Relaxed structures: SnCo3Ge2

In SnCo3Ge2, every Co atom was replaced by Fe, Ni or Pt. Each began in the structure of SnCo3Ge2, and the atoms and the lattice relaxed within its symmetry.

SnCo3Ge2 (P6/mmm), relaxed in MS0 (VASP):
{"group": "P6/mmm", "cell": {"a": 5.094, "c": 3.747}, "sites": [["Co", "3f", 0, 0.5, 0], ["Ge", "2d", "1/3", "2/3", 0.5], ["Sn", "1a", 0, 0, 0]]}

SnCo3Ge2 (P6/mmm), relaxed in r2SCAN+rVV10 (our DFT code):
{"group": "P6/mmm", "cell": {"a": 5.105, "c": 3.768}, "sites": [["Co", "3f", 0, 0.5, 0], ["Ge", "2d", "1/3", "2/3", 0.5], ["Sn", "1a", 0, 0, 0]]}

SnCo3Ge2 (P6/mmm), relaxed in HSEsol (our DFT code):
{"group": "P6/mmm", "cell": {"a": 5.058, "c": 3.712}, "sites": [["Co", "3f", 0, 0.5, 0], ["Ge", "2d", "1/3", "2/3", 0.5], ["Sn", "1a", 0, 0, 0]]}

SnFe3Ge2 (P6/mmm), spin-polarized, relaxed in PBEsol (our DFT code):
{"group": "P6/mmm", "cell": {"a": 5.104, "c": 3.876}, "sites": [["Fe", "3f", 0, 0.5, 0], ["Ge", "2d", "1/3", "2/3", 0.5], ["Sn", "1a", 0, 0, 0]]}

SnFe3Ge2 (P6/mmm), spin-polarized, relaxed in MS0 (VASP):
{"group": "P6/mmm", "cell": {"a": 5.136, "c": 4.008}, "sites": [["Fe", "3f", 0, 0.5, 0], ["Ge", "2d", "1/3", "2/3", 0.5], ["Sn", "1a", 0, 0, 0]]}

SnFe3Ge2 (P6/mmm), spin-polarized, relaxed in r2SCAN+rVV10 (our DFT code):
{"group": "P6/mmm", "cell": {"a": 5.171, "c": 4.025}, "sites": [["Fe", "3f", 0, 0.5, 0], ["Ge", "2d", "1/3", "2/3", 0.5], ["Sn", "1a", 0, 0, 0]]}

SnFe3Ge2 (P6/mmm), spin-polarized, relaxed in HSE06 (our DFT code):
{"group": "P6/mmm", "cell": {"a": 5.278, "c": 4.144}, "sites": [["Fe", "3f", 0, 0.5, 0], ["Ge", "2d", "1/3", "2/3", 0.5], ["Sn", "1a", 0, 0, 0]]}

SnNi3Ge2 (P6/mmm), unstable to distortion according to a learned potential, relaxed in PBEsol (our DFT code):
{"group": "P6/mmm", "cell": {"a": 5.144, "c": 3.827}, "sites": [["Ge", "2d", "1/3", "2/3", 0.5], ["Ni", "3f", 0, 0.5, 0], ["Sn", "1a", 0, 0, 0]]}

SnNi3Ge2 (P6/mmm), unstable to distortion according to a learned potential, relaxed in MS0 (VASP):
{"group": "P6/mmm", "cell": {"a": 5.131, "c": 3.803}, "sites": [["Ge", "2d", "1/3", "2/3", 0.5], ["Ni", "3f", 0, 0.5, 0], ["Sn", "1a", 0, 0, 0]]}

SnNi3Ge2 (P6/mmm), unstable to distortion according to a learned potential, relaxed in r2SCAN+rVV10 (our DFT code):
{"group": "P6/mmm", "cell": {"a": 5.148, "c": 3.824}, "sites": [["Ge", "2d", "1/3", "2/3", 0.5], ["Ni", "3f", 0, 0.5, 0], ["Sn", "1a", 0, 0, 0]]}

SnNi3Ge2 (P6/mmm), unstable to distortion according to a learned potential, relaxed in HSE06 (our DFT code):
{"group": "P6/mmm", "cell": {"a": 5.161, "c": 3.812}, "sites": [["Ge", "2d", "1/3", "2/3", 0.5], ["Ni", "3f", 0, 0.5, 0], ["Sn", "1a", 0, 0, 0]]}

SnPt3Ge2 (P6/mmm), unstable to distortion according to a learned potential, relaxed in PBEsol (our DFT code):
{"group": "P6/mmm", "cell": {"a": 5.815, "c": 3.811}, "sites": [["Ge", "2d", "1/3", "2/3", 0.5], ["Pt", "3f", 0, 0.5, 0], ["Sn", "1a", 0, 0, 0]]}

SnPt3Ge2 (P6/mmm), unstable to distortion according to a learned potential, relaxed in LDA (VASP):
{"group": "P6/mmm", "cell": {"a": 5.78, "c": 3.807}, "sites": [["Ge", "2d", "1/3", "2/3", 0.5], ["Pt", "3f", 0, 0.5, 0], ["Sn", "1a", 0, 0, 0]]}

SnPt3Ge2 (P6/mmm), unstable to distortion according to a learned potential, relaxed in MS0 (VASP):
{"group": "P6/mmm", "cell": {"a": 5.774, "c": 3.796}, "sites": [["Ge", "2d", "1/3", "2/3", 0.5], ["Pt", "3f", 0, 0.5, 0], ["Sn", "1a", 0, 0, 0]]}

SnPt3Ge2 (P6/mmm), unstable to distortion according to a learned potential, relaxed in r2SCAN+rVV10 (our DFT code):
{"group": "P6/mmm", "cell": {"a": 5.883, "c": 3.733}, "sites": [["Ge", "2d", "1/3", "2/3", 0.5], ["Pt", "3f", 0, 0.5, 0], ["Sn", "1a", 0, 0, 0]]}

SnPt3Ge2 (P6/mmm), unstable to distortion according to a learned potential, relaxed in HSEsol (our DFT code):
{"group": "P6/mmm", "cell": {"a": 5.856, "c": 3.697}, "sites": [["Ge", "2d", "1/3", "2/3", 0.5], ["Pt", "3f", 0, 0.5, 0], ["Sn", "1a", 0, 0, 0]]}

SnPt3Ge2 (P6/mmm), unstable to distortion according to a learned potential, relaxed in HSE06 (our DFT code):
{"group": "P6/mmm", "cell": {"a": 5.917, "c": 3.714}, "sites": [["Ge", "2d", "1/3", "2/3", 0.5], ["Pt", "3f", 0, 0.5, 0], ["Sn", "1a", 0, 0, 0]]}

SnPt3Ge2 (P6/mmm), held on the lattice of SnCo3Ge2, relaxed in r2SCAN (our DFT code):
{"group": "P6/mmm", "cell": {"a": 5.121, "c": 3.78}, "sites": [["Ge", "2d", "1/3", "2/3", 0.5], ["Pt", "3f", 0, 0.5, 0], ["Sn", "1a", 0, 0, 0]]}

SnPt3Ge2 (P6/mmm), held on the lattice of SnCo3Ge2, relaxed in PBEsol (our DFT code):
{"group": "P6/mmm", "cell": {"a": 5.102, "c": 3.768}, "sites": [["Ge", "2d", "1/3", "2/3", 0.5], ["Pt", "3f", 0, 0.5, 0], ["Sn", "1a", 0, 0, 0]]}

SnPt3Ge2 (P6/mmm), held on the lattice of SnCo3Ge2, relaxed in MS0 (VASP):
{"group": "P6/mmm", "cell": {"a": 5.094, "c": 3.747}, "sites": [["Ge", "2d", "1/3", "2/3", 0.5], ["Pt", "3f", 0, 0.5, 0], ["Sn", "1a", 0, 0, 0]]}

SnPt3Ge2 (P6/mmm), held on the lattice of SnCo3Ge2, relaxed in r2SCAN+rVV10 (our DFT code):
{"group": "P6/mmm", "cell": {"a": 5.105, "c": 3.768}, "sites": [["Ge", "2d", "1/3", "2/3", 0.5], ["Pt", "3f", 0, 0.5, 0], ["Sn", "1a", 0, 0, 0]]}

SnPt3Ge2 (P6/mmm), held on the lattice of SnCo3Ge2, relaxed in HSE06 (our DFT code):
{"group": "P6/mmm", "cell": {"a": 5.106, "c": 3.742}, "sites": [["Ge", "2d", "1/3", "2/3", 0.5], ["Pt", "3f", 0, 0.5, 0], ["Sn", "1a", 0, 0, 0]]}
